Relaxed structures from a DFT study of an adlayer of atomic C on Si/Ti-terminated Ti5Si3(0001)

They can include metastable forms and reference structures, such as a clean host or a free molecule. Learned potentials proposed many of the starting structures, and made any amorphous part.

A slab (C7Si36Ti54, net moment 1.1 μB), relaxed in rev-vdW-DF2 with the first 48 atoms held:
97
Lattice="12.894 0 0 -6.447 11.1665 0 0 0 22.5" pbc="T T F"
Si 6.447 0.807 6
Si 2.525 1.458 6
Si 10.369 1.458 6
Ti 0 1.858 6
Ti 4.838 2.793 6
Ti 8.056 2.793 6
Si 0 4.529 6
Si 3.922 5.18 6
Si 8.972 5.18 6
Ti 6.447 5.58 6
Ti -1.609 6.515 6
Ti 1.609 6.515 6
Si 6.447 8.251 6
Si -2.525 8.902 6
Si 2.525 8.902 6
Ti 0 9.303 6
Ti -4.838 10.237 6
Ti 4.838 10.237 6
Ti 4.298 0 7.276
Ti 8.596 0 7.276
Ti -2.149 3.722 7.276
Ti 2.149 3.722 7.276
Ti -4.298 7.444 7.276
Ti 4.298 7.444 7.276
Ti 1.609 0.929 8.552
Ti 11.285 0.929 8.552
Ti 6.447 1.864 8.552
Si 3.922 2.264 8.552
Si 8.972 2.264 8.552
Si 0 2.915 8.552
Ti 4.838 4.651 8.552
Ti 8.056 4.651 8.552
Ti 0 5.586 8.552
Si -2.525 5.987 8.552
Si 2.525 5.987 8.552
Si 6.447 6.637 8.552
Ti -1.609 8.373 8.552
Ti 1.609 8.373 8.552
Ti 6.447 9.308 8.552
Si -3.922 9.709 8.552
Si 3.922 9.709 8.552
Si 0 10.36 8.552
Ti 4.298 0 9.829
Ti 8.596 0 9.829
Ti -2.149 3.722 9.829
Ti 2.149 3.722 9.829
Ti -4.298 7.444 9.829
Ti 4.298 7.444 9.829
Si 2.536 1.456 10.981
Si 8.989 5.178 11.004
Si 10.29 1.506 11.136
Ti -0.019 1.755 11.069
Ti 4.875 2.82 11.052
Ti 7.941 2.801 11.081
Si 3.821 5.224 11.107
Ti 6.399 5.46 11.054
Ti 1.586 6.537 11.13
Si 2.576 8.944 11.139
Ti -0.032 9.201 11.063
Ti -4.94 10.248 11.079
Ti 4.879 10.253 11.117
Si 6.438 0.69 11.153
Si 0.02 4.416 11.177
Si 6.432 8.122 11.188
Si -2.611 8.968 11.185
Ti -1.62 6.488 11.318
C 6.426 3.745 12.301
C 6.43 11.156 12.343
C 0.059 7.443 12.385
Ti 8.612 0.029 12.523
Ti 2.34 3.541 12.522
Ti 4.194 0.294 12.589
Ti -2.171 3.794 12.578
Ti -4.211 7.367 12.581
Ti 4.188 7.377 12.578
C 9.656 5.567 12.756
C 2.752 5.634 12.857
C 4.227 2.476 12.976
Ti 1.481 0.841 13.516
Ti 11.39 0.897 13.482
Ti 6.353 2.03 13.48
Ti 4.773 4.58 13.483
Ti 7.929 4.582 13.455
Ti 0.465 5.693 13.498
Ti -1.429 8.454 13.479
Ti 1.537 8.461 13.541
Ti 6.478 9.421 13.495
Si 0.07 2.996 13.602
Si 6.433 6.658 13.592
Si -3.835 9.7 13.627
Si -0.043 10.553 13.602
Si 8.972 2.261 13.691
Si 3.895 9.768 13.878
Si -2.061 6.05 14.085
C 3.333 8.098 14.347
Si 3.68 2.235 14.7
Si 2.948 6.31 14.712

A slab (C7Si36Ti54, net moment 1.1 μB), relaxed in rev-vdW-DF2 with the first 48 atoms held:
97
Lattice="12.894 0 0 -6.447 11.1665 0 0 0 22.5" pbc="T T F"
Si 6.447 0.807 6
Si 2.525 1.458 6
Si 10.369 1.458 6
Ti 0 1.858 6
Ti 4.838 2.793 6
Ti 8.056 2.793 6
Si 0 4.529 6
Si 3.922 5.18 6
Si 8.972 5.18 6
Ti 6.447 5.58 6
Ti -1.609 6.515 6
Ti 1.609 6.515 6
Si 6.447 8.251 6
Si -2.525 8.902 6
Si 2.525 8.902 6
Ti 0 9.303 6
Ti -4.838 10.237 6
Ti 4.838 10.237 6
Ti 4.298 0 7.276
Ti 8.596 0 7.276
Ti -2.149 3.722 7.276
Ti 2.149 3.722 7.276
Ti -4.298 7.444 7.276
Ti 4.298 7.444 7.276
Ti 1.609 0.929 8.552
Ti 11.285 0.929 8.552
Ti 6.447 1.864 8.552
Si 3.922 2.264 8.552
Si 8.972 2.264 8.552
Si 0 2.915 8.552
Ti 4.838 4.651 8.552
Ti 8.056 4.651 8.552
Ti 0 5.586 8.552
Si -2.525 5.987 8.552
Si 2.525 5.987 8.552
Si 6.447 6.637 8.552
Ti -1.609 8.373 8.552
Ti 1.609 8.373 8.552
Ti 6.447 9.308 8.552
Si -3.922 9.709 8.552
Si 3.922 9.709 8.552
Si 0 10.36 8.552
Ti 4.298 0 9.829
Ti 8.596 0 9.829
Ti -2.149 3.722 9.829
Ti 2.149 3.722 9.829
Ti -4.298 7.444 9.829
Ti 4.298 7.444 9.829
Si 2.54 1.479 10.989
Ti 4.964 2.8 11.024
Si 3.948 5.177 10.966
Si 10.296 1.487 11.132
Ti -0.021 1.758 11.076
Ti 8.013 2.8 11.11
Si 9.055 5.208 11.09
Ti 6.492 5.461 11.066
Ti -1.587 6.539 11.111
Ti -0.003 9.18 11.054
Ti 4.881 10.242 11.091
Ti -4.946 10.27 11.063
Si 6.455 0.673 11.154
Si 0.026 4.415 11.195
Si 6.435 8.133 11.154
Si 2.582 8.924 11.169
Si -2.625 8.996 11.177
Ti 1.637 6.479 11.333
C 6.574 3.74 12.314
C 6.424 11.156 12.342
C -0.075 7.439 12.353
Ti 10.712 3.775 12.528
Ti -4.238 7.386 12.509
Ti 8.59 0.015 12.567
Ti 4.174 0.332 12.588
Ti 2.377 3.565 12.589
Ti 4.215 7.333 12.59
C 3.24 5.465 12.68
C -2.821 5.788 12.761
C 4.311 2.493 12.943
Ti 4.944 4.516 13.447
Ti 1.463 0.863 13.522
Ti 11.363 0.871 13.486
Ti 6.411 2.029 13.494
Ti 8.098 4.672 13.492
Ti 1.394 8.427 13.521
Ti 6.435 9.399 13.466
Si 0.008 2.997 13.6
Ti -0.269 5.758 13.623
Si 6.458 6.667 13.634
Ti -1.576 8.291 13.594
Si -3.887 9.701 13.591
Si -0.107 10.501 13.571
Si 9.012 2.264 13.712
Si 3.861 9.662 13.673
Si 2.298 6.048 14.131
Si 3.761 2.216 14.671
Si -2.906 5.915 14.729
C -1.323 6.821 14.893

A slab (C7Si36Ti54, net moment 1.1 μB), relaxed in rev-vdW-DF2 with the first 48 atoms held:
97
Lattice="12.894 0 0 -6.447 11.1665 0 0 0 22.5" pbc="T T F"
Si 6.447 0.807 6
Si 2.525 1.458 6
Si 10.369 1.458 6
Ti 0 1.858 6
Ti 4.838 2.793 6
Ti 8.056 2.793 6
Si 0 4.529 6
Si 3.922 5.18 6
Si 8.972 5.18 6
Ti 6.447 5.58 6
Ti -1.609 6.515 6
Ti 1.609 6.515 6
Si 6.447 8.251 6
Si -2.525 8.902 6
Si 2.525 8.902 6
Ti 0 9.303 6
Ti -4.838 10.237 6
Ti 4.838 10.237 6
Ti 4.298 0 7.276
Ti 8.596 0 7.276
Ti -2.149 3.722 7.276
Ti 2.149 3.722 7.276
Ti -4.298 7.444 7.276
Ti 4.298 7.444 7.276
Ti 1.609 0.929 8.552
Ti 11.285 0.929 8.552
Ti 6.447 1.864 8.552
Si 3.922 2.264 8.552
Si 8.972 2.264 8.552
Si 0 2.915 8.552
Ti 4.838 4.651 8.552
Ti 8.056 4.651 8.552
Ti 0 5.586 8.552
Si -2.525 5.987 8.552
Si 2.525 5.987 8.552
Si 6.447 6.637 8.552
Ti -1.609 8.373 8.552
Ti 1.609 8.373 8.552
Ti 6.447 9.308 8.552
Si -3.922 9.709 8.552
Si 3.922 9.709 8.552
Si 0 10.36 8.552
Ti 4.298 0 9.829
Ti 8.596 0 9.829
Ti -2.149 3.722 9.829
Ti 2.149 3.722 9.829
Ti -4.298 7.444 9.829
Ti 4.298 7.444 9.829
Si 10.404 1.412 11.007
Si 2.618 1.493 11.025
Si 2.518 8.904 11.011
Ti 0.067 1.727 11.068
Ti 4.905 2.826 11.054
Si 3.824 5.247 11.127
Ti 6.431 5.479 11.086
Ti -1.59 6.529 11.111
Ti 1.476 6.537 11.071
Si -2.623 8.955 11.124
Ti -0.064 9.192 11.072
Ti -4.863 10.257 11.054
Si 6.458 0.693 11.166
Si 0.003 4.396 11.178
Si 9.023 5.198 11.157
Si 6.447 8.136 11.163
Ti 4.857 10.168 11.338
Ti 8.106 2.731 11.37
C 6.439 3.741 12.37
C -0.104 7.434 12.354
C -6.328 11.146 12.356
Ti 4.179 0.056 12.543
Ti 2.299 3.616 12.546
Ti -4.27 7.509 12.544
Ti 8.69 0.006 12.612
Ti 10.69 3.671 12.592
Ti 4.244 7.521 12.579
C 9.74 1.834 12.726
C 3.168 9.306 12.758
C -3.823 9.649 12.836
C 4.058 2.332 12.898
Ti 1.45 8.313 13.428
Ti 1.664 0.86 13.462
Ti 11.497 0.944 13.458
Ti 6.201 1.971 13.492
Ti 4.855 4.544 13.477
Ti 7.884 4.696 13.519
Ti -0.038 5.694 13.473
Ti -1.648 8.387 13.502
Ti 6.791 9.426 13.51
Si 0.075 2.983 13.614
Si 6.416 6.718 13.645
Si -0.058 10.444 13.633
Si 2.522 5.95 13.665
Si -2.592 5.98 13.718
Si 8.69 2.343 14.148
Si 4.324 9.748 14.113
Si 3.742 2.125 14.702
Si -3.593 9.848 14.683

A slab (C9Si36Ti54, net moment 0.9 μB), relaxed in rev-vdW-DF2 with the first 48 atoms held:
99
Lattice="12.894 0 0 -6.447 11.1665 0 0 0 22.5" pbc="T T F"
Si 6.447 0.807 6
Si 2.525 1.458 6
Si 10.369 1.458 6
Ti 0 1.858 6
Ti 4.838 2.793 6
Ti 8.056 2.793 6
Si 0 4.529 6
Si 3.922 5.18 6
Si 8.972 5.18 6
Ti 6.447 5.58 6
Ti -1.609 6.515 6
Ti 1.609 6.515 6
Si 6.447 8.251 6
Si -2.525 8.902 6
Si 2.525 8.902 6
Ti 0 9.303 6
Ti -4.838 10.237 6
Ti 4.838 10.237 6
Ti 4.298 0 7.276
Ti 8.596 0 7.276
Ti -2.149 3.722 7.276
Ti 2.149 3.722 7.276
Ti -4.298 7.444 7.276
Ti 4.298 7.444 7.276
Ti 1.609 0.929 8.552
Ti 11.285 0.929 8.552
Ti 6.447 1.864 8.552
Si 3.922 2.264 8.552
Si 8.972 2.264 8.552
Si 0 2.915 8.552
Ti 4.838 4.651 8.552
Ti 8.056 4.651 8.552
Ti 0 5.586 8.552
Si -2.525 5.987 8.552
Si 2.525 5.987 8.552
Si 6.447 6.637 8.552
Ti -1.609 8.373 8.552
Ti 1.609 8.373 8.552
Ti 6.447 9.308 8.552
Si -3.922 9.709 8.552
Si 3.922 9.709 8.552
Si 0 10.36 8.552
Ti 4.298 0 9.829
Ti 8.596 0 9.829
Ti -2.149 3.722 9.829
Ti 2.149 3.722 9.829
Ti -4.298 7.444 9.829
Ti 4.298 7.444 9.829
Si 10.396 1.423 11.037
Si 8.931 5.121 11.01
Si 3.84 5.215 11.018
Ti 1.487 6.532 11.047
Si 2.517 8.913 10.979
Si 2.642 1.532 11.106
Ti 0.08 1.733 11.078
Ti 4.883 2.814 11.051
Ti 6.388 5.455 11.073
Si -2.606 8.925 11.124
Ti -0.052 9.173 11.074
Ti -4.84 10.263 11.081
Si 6.453 0.676 11.182
Si -0.017 4.403 11.185
Si 6.442 8.123 11.201
Ti 8.066 2.695 11.363
Ti -1.687 6.454 11.36
Ti 4.865 10.167 11.363
C 0.139 0.001 12.374
C 6.354 3.709 12.354
C -0.097 7.46 12.38
Ti 4.202 0.015 12.54
Ti 10.659 3.745 12.631
Ti 2.298 3.815 12.557
Ti 4.106 7.371 12.571
Ti -4.216 7.46 12.591
Ti 2.275 11.154 12.613
C 9.6 5.573 12.719
C 3.206 9.263 12.712
C 9.755 1.848 12.781
C 3.832 2.194 12.814
C 2.3 6.14 12.924
C -3.861 9.695 12.874
Ti 1.716 0.907 13.482
Ti 11.513 0.95 13.461
Ti 6.125 1.979 13.492
Ti 4.833 4.576 13.485
Ti 7.858 4.691 13.47
Ti 0.217 5.712 13.503
Ti 1.539 8.264 13.462
Ti -1.562 8.469 13.533
Ti 6.794 9.445 13.508
Si 0.117 3.016 13.634
Si 6.395 6.745 13.611
Si 0.003 10.447 13.632
Si 8.592 2.32 14.125
Si 4.297 9.706 14.129
Si -2.282 6.084 14.17
Si 3.636 2.334 14.673
Si 2.704 5.855 14.698
Si -3.609 9.798 14.713

A slab (C9Si36Ti54, net moment 1 μB), relaxed in rev-vdW-DF2 with the first 48 atoms held:
99
Lattice="12.894 0 0 -6.447 11.1665 0 0 0 22.5" pbc="T T F"
Si 6.447 0.807 6
Si 2.525 1.458 6
Si 10.369 1.458 6
Ti 0 1.858 6
Ti 4.838 2.793 6
Ti 8.056 2.793 6
Si 0 4.529 6
Si 3.922 5.18 6
Si 8.972 5.18 6
Ti 6.447 5.58 6
Ti -1.609 6.515 6
Ti 1.609 6.515 6
Si 6.447 8.251 6
Si -2.525 8.902 6
Si 2.525 8.902 6
Ti 0 9.303 6
Ti -4.838 10.237 6
Ti 4.838 10.237 6
Ti 4.298 0 7.276
Ti 8.596 0 7.276
Ti -2.149 3.722 7.276
Ti 2.149 3.722 7.276
Ti -4.298 7.444 7.276
Ti 4.298 7.444 7.276
Ti 1.609 0.929 8.552
Ti 11.285 0.929 8.552
Ti 6.447 1.864 8.552
Si 3.922 2.264 8.552
Si 8.972 2.264 8.552
Si 0 2.915 8.552
Ti 4.838 4.651 8.552
Ti 8.056 4.651 8.552
Ti 0 5.586 8.552
Si -2.525 5.987 8.552
Si 2.525 5.987 8.552
Si 6.447 6.637 8.552
Ti -1.609 8.373 8.552
Ti 1.609 8.373 8.552
Ti 6.447 9.308 8.552
Si -3.922 9.709 8.552
Si 3.922 9.709 8.552
Si 0 10.36 8.552
Ti 4.298 0 9.829
Ti 8.596 0 9.829
Ti -2.149 3.722 9.829
Ti 2.149 3.722 9.829
Ti -4.298 7.444 9.829
Ti 4.298 7.444 9.829
Si 10.323 1.489 10.997
Ti 7.921 2.802 11.037
Si 8.978 5.195 11.008
Si -2.478 8.848 11.026
Si 6.439 0.668 11.144
Si 2.55 1.448 11.082
Ti -0.002 1.735 11.083
Ti 4.834 2.78 11.096
Si 3.818 5.23 11.109
Ti 6.386 5.47 11.074
Ti 1.604 6.549 11.073
Si 2.654 8.996 11.128
Ti 0.086 9.175 11.076
Ti 4.925 10.263 11.057
Si -0.002 4.388 11.215
Si 6.468 8.129 11.198
Ti -1.564 6.438 11.355
Ti -4.765 10.169 11.401
C 6.314 3.755 12.28
C 12.887 0.003 12.377
C 0.165 7.454 12.387
Ti 4.225 0.093 12.618
Ti 8.759 0.188 12.582
Ti 10.5 3.59 12.604
Ti 2.271 3.676 12.552
Ti -4.158 7.42 12.64
Ti 4.181 7.467 12.551
C -3.123 9.324 12.738
C 9.59 5.48 12.805
C 2.677 5.829 12.808
C 3.917 9.722 12.839
C 4.075 2.346 12.972
C 8.572 2.439 12.957
Ti 6.412 2.015 13.449
Ti 11.336 0.819 13.508
Ti 7.896 4.479 13.477
Ti 4.778 4.572 13.486
Ti 0.387 5.719 13.5
Ti -1.378 8.435 13.451
Ti 1.698 8.383 13.504
Ti 6.19 9.415 13.506
Ti 1.429 0.971 13.555
Si -0.041 3.026 13.59
Si 6.383 6.676 13.627
Si 0.094 10.516 13.603
Si -2.098 6.031 14.07
Si -4.212 9.77 14.152
Si 9.099 2.12 14.681
Si 3.64 2.247 14.736
Si 2.87 6.084 14.662
Si 3.683 9.735 14.684

A slab (C12Si36Ti54, net moment 1.1 μB), relaxed in rev-vdW-DF2 with the first 48 atoms held:
102
Lattice="12.894 0 0 -6.447 11.1665 0 0 0 22.5" pbc="T T F"
Si 6.447 0.807 6
Si 2.525 1.458 6
Si 10.369 1.458 6
Ti 0 1.858 6
Ti 4.838 2.793 6
Ti 8.056 2.793 6
Si 0 4.529 6
Si 3.922 5.18 6
Si 8.972 5.18 6
Ti 6.447 5.58 6
Ti -1.609 6.515 6
Ti 1.609 6.515 6
Si 6.447 8.251 6
Si -2.525 8.902 6
Si 2.525 8.902 6
Ti 0 9.303 6
Ti -4.838 10.237 6
Ti 4.838 10.237 6
Ti 4.298 0 7.276
Ti 8.596 0 7.276
Ti -2.149 3.722 7.276
Ti 2.149 3.722 7.276
Ti -4.298 7.444 7.276
Ti 4.298 7.444 7.276
Ti 1.609 0.929 8.552
Ti 11.285 0.929 8.552
Ti 6.447 1.864 8.552
Si 3.922 2.264 8.552
Si 8.972 2.264 8.552
Si 0 2.915 8.552
Ti 4.838 4.651 8.552
Ti 8.056 4.651 8.552
Ti 0 5.586 8.552
Si -2.525 5.987 8.552
Si 2.525 5.987 8.552
Si 6.447 6.637 8.552
Ti -1.609 8.373 8.552
Ti 1.609 8.373 8.552
Ti 6.447 9.308 8.552
Si -3.922 9.709 8.552
Si 3.922 9.709 8.552
Si 0 10.36 8.552
Ti 4.298 0 9.829
Ti 8.596 0 9.829
Ti -2.149 3.722 9.829
Ti 2.149 3.722 9.829
Ti -4.298 7.444 9.829
Ti 4.298 7.444 9.829
Si 8.938 5.148 11.012
Si 6.432 0.705 11.127
Si 2.622 1.509 11.076
Si 10.359 1.482 11.107
Ti 0.076 1.824 11.11
Ti 4.831 2.842 11.078
Si -0.012 4.42 11.121
Si 3.796 5.247 11.085
Ti 6.369 5.508 11.06
Ti 1.516 6.519 11.081
Si 6.457 8.177 11.105
Si -2.603 8.893 11.129
Si 2.559 8.932 11.068
Ti -0.038 9.165 11.103
Ti -4.847 10.269 11.07
Ti 7.986 2.771 11.31
Ti -1.675 6.467 11.339
Ti 4.916 10.215 11.356
C 6.279 3.701 12.346
C 0.173 0.055 12.376
C -0.055 7.376 12.403
Ti 2.192 3.726 12.478
Ti -2.227 11.126 12.472
Ti -2.154 3.806 12.565
Ti 4.344 7.432 12.557
Ti 8.548 7.413 12.597
Ti 8.824 0.02 12.737
C 3.635 2.005 12.807
C 9.503 5.515 12.806
C 0.009 3.197 12.864
C 2.602 5.978 12.91
C 6.396 6.481 12.886
C 3.216 9.221 12.882
C -3.865 9.709 12.858
C 9.801 1.966 12.957
Ti 1.57 8.101 13.439
Ti 1.786 0.871 13.498
Ti 11.699 1.167 13.484
Ti 7.725 4.744 13.501
Ti 4.84 4.819 13.482
Ti 0.188 5.492 13.503
Ti -1.497 8.434 13.523
Ti 6.851 9.447 13.512
Ti 5.88 2.046 13.606
Si 0.016 10.399 13.812
Si -2.244 6.087 14.128
Si 4.431 9.928 14.054
C 7.409 0.753 14.177
Si 8.431 2.269 14.172
Si 3.433 2.746 14.607
Si 0.66 3.09 14.677
Si 2.519 5.434 14.722
Si 6.462 6.928 14.668
Si -3.582 9.696 14.695

A slab (C12Si36Ti54, net moment 0.9 μB), relaxed in rev-vdW-DF2 with the first 48 atoms held:
102
Lattice="12.894 0 0 -6.447 11.1665 0 0 0 22.5" pbc="T T F"
Si 6.447 0.807 6
Si 2.525 1.458 6
Si 10.369 1.458 6
Ti 0 1.858 6
Ti 4.838 2.793 6
Ti 8.056 2.793 6
Si 0 4.529 6
Si 3.922 5.18 6
Si 8.972 5.18 6
Ti 6.447 5.58 6
Ti -1.609 6.515 6
Ti 1.609 6.515 6
Si 6.447 8.251 6
Si -2.525 8.902 6
Si 2.525 8.902 6
Ti 0 9.303 6
Ti -4.838 10.237 6
Ti 4.838 10.237 6
Ti 4.298 0 7.276
Ti 8.596 0 7.276
Ti -2.149 3.722 7.276
Ti 2.149 3.722 7.276
Ti -4.298 7.444 7.276
Ti 4.298 7.444 7.276
Ti 1.609 0.929 8.552
Ti 11.285 0.929 8.552
Ti 6.447 1.864 8.552
Si 3.922 2.264 8.552
Si 8.972 2.264 8.552
Si 0 2.915 8.552
Ti 4.838 4.651 8.552
Ti 8.056 4.651 8.552
Ti 0 5.586 8.552
Si -2.525 5.987 8.552
Si 2.525 5.987 8.552
Si 6.447 6.637 8.552
Ti -1.609 8.373 8.552
Ti 1.609 8.373 8.552
Ti 6.447 9.308 8.552
Si -3.922 9.709 8.552
Si 3.922 9.709 8.552
Si 0 10.36 8.552
Ti 4.298 0 9.829
Ti 8.596 0 9.829
Ti -2.149 3.722 9.829
Ti 2.149 3.722 9.829
Ti -4.298 7.444 9.829
Ti 4.298 7.444 9.829
Si 10.388 1.433 11.04
Si 8.937 5.114 10.964
Si 3.894 5.176 10.955
Ti 6.417 5.457 11.048
Si 6.457 0.657 11.13
Si 2.636 1.519 11.061
Ti 0.068 1.831 11.075
Ti 4.918 2.779 11.063
Si 6.456 8.194 11.098
Si 2.546 8.894 11.092
Ti -0.072 9.199 11.118
Ti -4.842 10.294 11.08
Si -0.014 4.441 11.219
Si -2.65 8.936 11.155
Ti 8.062 2.69 11.327
Ti -1.711 6.48 11.376
Ti 1.594 6.474 11.405
Ti 4.889 10.2 11.367
C 0.162 0.051 12.342
C 6.447 3.61 12.341
Ti 4.28 0.045 12.524
C -0.123 7.41 12.5
Ti 8.621 0.041 12.611
Ti 2.209 3.7 12.579
Ti 10.664 3.772 12.605
Ti 4.36 7.427 12.628
Ti 8.5 7.434 12.576
C 3.242 5.586 12.673
C 9.565 5.598 12.658
C 9.806 1.832 12.829
C -3.714 9.574 12.848
C 3.927 2.307 12.886
C -0.021 3.04 12.856
C 6.339 6.312 12.937
C 3.168 9.313 12.876
C -0.027 10.365 12.938
Ti 4.911 4.606 13.434
Ti 1.642 1.046 13.472
Ti 11.642 1.123 13.474
Ti 6.186 1.862 13.509
Ti 7.823 4.788 13.48
Ti 1.322 8.532 13.496
Ti -1.631 8.556 13.537
Ti -0.075 5.578 13.6
Ti 6.915 9.557 13.578
Si 8.613 2.397 14.102
Si 4.434 9.849 14.077
Si 2.357 6.109 14.211
Si -2.526 6.154 14.238
Si 6.602 6.976 14.631
Si 3.782 2.005 14.717
Si 0.337 3.145 14.693
Si -3.483 10.149 14.665
Si -0.479 10.634 14.744

A slab (C12Si36Ti54, net moment 1.1 μB), relaxed in rev-vdW-DF2 with the first 48 atoms held:
102
Lattice="12.894 0 0 -6.447 11.1665 0 0 0 22.5" pbc="T T F"
Si 6.447 0.807 6
Si 2.525 1.458 6
Si 10.369 1.458 6
Ti 0 1.858 6
Ti 4.838 2.793 6
Ti 8.056 2.793 6
Si 0 4.529 6
Si 3.922 5.18 6
Si 8.972 5.18 6
Ti 6.447 5.58 6
Ti -1.609 6.515 6
Ti 1.609 6.515 6
Si 6.447 8.251 6
Si -2.525 8.902 6
Si 2.525 8.902 6
Ti 0 9.303 6
Ti -4.838 10.237 6
Ti 4.838 10.237 6
Ti 4.298 0 7.276
Ti 8.596 0 7.276
Ti -2.149 3.722 7.276
Ti 2.149 3.722 7.276
Ti -4.298 7.444 7.276
Ti 4.298 7.444 7.276
Ti 1.609 0.929 8.552
Ti 11.285 0.929 8.552
Ti 6.447 1.864 8.552
Si 3.922 2.264 8.552
Si 8.972 2.264 8.552
Si 0 2.915 8.552
Ti 4.838 4.651 8.552
Ti 8.056 4.651 8.552
Ti 0 5.586 8.552
Si -2.525 5.987 8.552
Si 2.525 5.987 8.552
Si 6.447 6.637 8.552
Ti -1.609 8.373 8.552
Ti 1.609 8.373 8.552
Ti 6.447 9.308 8.552
Si -3.922 9.709 8.552
Si 3.922 9.709 8.552
Si 0 10.36 8.552
Ti 4.298 0 9.829
Ti 8.596 0 9.829
Ti -2.149 3.722 9.829
Ti 2.149 3.722 9.829
Ti -4.298 7.444 9.829
Ti 4.298 7.444 9.829
Si -2.568 8.897 11.02
Ti -4.899 10.285 11.049
Si 2.624 1.512 11.086
Si 10.349 1.478 11.099
Ti 0.053 1.815 11.095
Ti 4.866 2.808 11.09
Si 0.004 4.411 11.088
Si 3.866 5.201 11.061
Si 8.973 5.184 11.109
Ti 6.416 5.455 11.098
Ti -1.61 6.479 11.109
Ti 1.561 6.494 11.093
Si 2.549 8.922 11.06
Ti -0.017 9.156 11.07
Si 6.43 0.686 11.153
Si 6.436 8.14 11.196
Ti 4.882 10.219 11.343
Ti 8.046 2.756 11.359
C -0.087 7.33 12.286
C 0.061 0.101 12.377
Ti 2.171 3.717 12.478
C 6.359 3.705 12.458
Ti -2.115 3.8 12.461
Ti -2.309 11.031 12.505
Ti 4.189 7.424 12.583
Ti -4.164 7.533 12.576
Ti 8.774 0.018 12.714
C -2.938 5.774 12.721
C 3.641 1.973 12.815
C 9.683 2.06 12.9
C -0.036 3.261 12.894
C 3.149 9.226 12.903
C -4.107 9.89 12.912
C 2.408 6.007 13.071
Ti 1.48 8.121 13.424
Ti 1.724 0.858 13.482
Ti 11.61 1.233 13.498
Ti 4.834 4.703 13.493
Ti 8.014 4.665 13.528
Ti 6.779 9.483 13.508
Ti 5.881 1.954 13.592
Ti 0.073 5.563 13.558
Si 6.491 6.745 13.636
Ti -1.446 8.076 13.662
Si -0.079 10.366 13.717
Si 4.357 9.976 14.056
C 7.384 0.66 14.195
Si 8.437 2.143 14.315
Si 3.411 2.668 14.611
Si 0.702 3.066 14.672
Si -2.812 5.801 14.668
Si -3.619 9.569 14.652
Si 2.499 5.242 14.793
C -1.131 6.522 14.817

A slab (C15Si36Ti54, net moment 1 μB), relaxed in rev-vdW-DF2 with the first 48 atoms held:
105
Lattice="12.894 0 0 -6.447 11.1665 0 0 0 22.5" pbc="T T F"
Si 6.447 0.807 6
Si 2.525 1.458 6
Si 10.369 1.458 6
Ti 0 1.858 6
Ti 4.838 2.793 6
Ti 8.056 2.793 6
Si 0 4.529 6
Si 3.922 5.18 6
Si 8.972 5.18 6
Ti 6.447 5.58 6
Ti -1.609 6.515 6
Ti 1.609 6.515 6
Si 6.447 8.251 6
Si -2.525 8.902 6
Si 2.525 8.902 6
Ti 0 9.303 6
Ti -4.838 10.237 6
Ti 4.838 10.237 6
Ti 4.298 0 7.276
Ti 8.596 0 7.276
Ti -2.149 3.722 7.276
Ti 2.149 3.722 7.276
Ti -4.298 7.444 7.276
Ti 4.298 7.444 7.276
Ti 1.609 0.929 8.552
Ti 11.285 0.929 8.552
Ti 6.447 1.864 8.552
Si 3.922 2.264 8.552
Si 8.972 2.264 8.552
Si 0 2.915 8.552
Ti 4.838 4.651 8.552
Ti 8.056 4.651 8.552
Ti 0 5.586 8.552
Si -2.525 5.987 8.552
Si 2.525 5.987 8.552
Si 6.447 6.637 8.552
Ti -1.609 8.373 8.552
Ti 1.609 8.373 8.552
Ti 6.447 9.308 8.552
Si -3.922 9.709 8.552
Si 3.922 9.709 8.552
Si 0 10.36 8.552
Ti 4.298 0 9.829
Ti 8.596 0 9.829
Ti -2.149 3.722 9.829
Ti 2.149 3.722 9.829
Ti -4.298 7.444 9.829
Ti 4.298 7.444 9.829
Si -0.01 4.545 11.04
Si 6.471 0.704 11.098
Si 2.599 1.535 11.136
Si 10.314 1.484 11.086
Ti -0.021 1.862 11.14
Ti 4.962 2.753 11.078
Ti 8.057 2.8 11.077
Si 3.92 5.195 11.056
Si 9.073 5.213 11.134
Ti -1.63 6.584 11.118
Si 6.435 8.205 11.062
Si 2.59 8.938 11.135
Ti -0.009 9.276 11.064
Ti -4.955 10.343 11.071
Ti 4.877 10.29 11.101
Si -2.639 8.993 11.161
Ti 6.51 5.515 11.291
Ti 1.6 6.534 11.31
C 12.826 0.063 12.33
C 6.541 3.609 12.388
C -0.072 7.51 12.389
Ti 8.614 0.078 12.539
Ti -2.072 3.623 12.482
Ti 1.964 3.737 12.591
Ti 8.563 7.35 12.596
Ti 4.436 0.203 12.679
Ti 4.376 7.274 12.671
C 0.091 10.651 12.745
C 9.135 2.242 12.846
C 3.602 2.317 12.759
C 3.149 5.467 12.774
C -2.76 5.619 12.884
C 6.474 7.511 12.872
C -0.219 2.69 13.433
Ti 4.803 4.272 13.365
Ti 6.411 9.504 13.436
Ti 11.355 1.03 13.49
Ti 1.478 1.064 13.506
Ti 6.7 1.822 13.484
Ti 8.312 4.381 13.516
Ti -0.464 5.813 13.512
Ti -1.609 8.484 13.544
Ti 1.316 8.723 13.545
Si -3.917 9.833 13.729
Si 3.808 9.638 13.827
Si 6.487 6.073 14.002
Si 2.32 6.285 14.178
C 3.023 7.959 14.273
C -3.427 8.15 14.297
Si 3.86 2.097 14.647
C 5.183 0.89 14.673
Si 9.12 1.968 14.701
C 1.04 5.148 14.722
Si -2.97 6.376 14.708
Si -0.261 10.556 14.665
Si 0.788 3.374 14.893
C 2.093 2.194 15.107
